Relaxed crystal structures

K2BiBr6 (P21/c), relaxed in r2SCAN+rVV10:
{"group": "P2_1/c", "cell": {"a": 7.413, "b": 7.78, "c": 12.717, "beta": 124.83}, "sites": [["K", "4e", 0.2751, 0.0785, 0.752], ["Bi", "2a", 0, 0, 0], ["Br", "4e", 0.1767, 0.0059, 0.2589], ["Br", "4e", 0.232, 0.6999, 0.0351], ["Br", "4e", 0.3491, 0.1981, 0.0441]]}

K2NiBr6 (P4/mnc), relaxed in r2SCAN+rVV10:
{"group": "P4/mnc", "cell": {"a": 6.963, "c": 10.348}, "sites": [["K", "4d", 0, 0.5, 0.25], ["Ni", "2a", 0, 0, 0], ["Br", "4e", 0, 0, 0.2315], ["Br", "8h", 0.2694, 0.213, 0]]}

K2NiBr6 (P63mc), relaxed in r2SCAN+rVV10:
{"group": "P6_3mc", "cell": {"a": 7.059, "c": 11.686}, "sites": [["K", "2b", "1/3", "2/3", 0.89], ["K", "2a", 0, 0, 0.6521], ["Ni", "2b", "1/3", "2/3", 0.2665], ["Br", "6c", 0.1717, 0.8283, 0.3826], ["Br", "6c", 0.4913, 0.5087, 0.1467]]}

K2NiBr6 (P-3m1), relaxed in r2SCAN+rVV10:
{"group": "P-3m1", "cell": {"a": 6.982, "c": 6.188}, "sites": [["K", "2d", "1/3", "2/3", 0.7858], ["Ni", "1a", 0, 0, 0], ["Br", "6i", 0.1619, 0.8381, 0.2227]]}
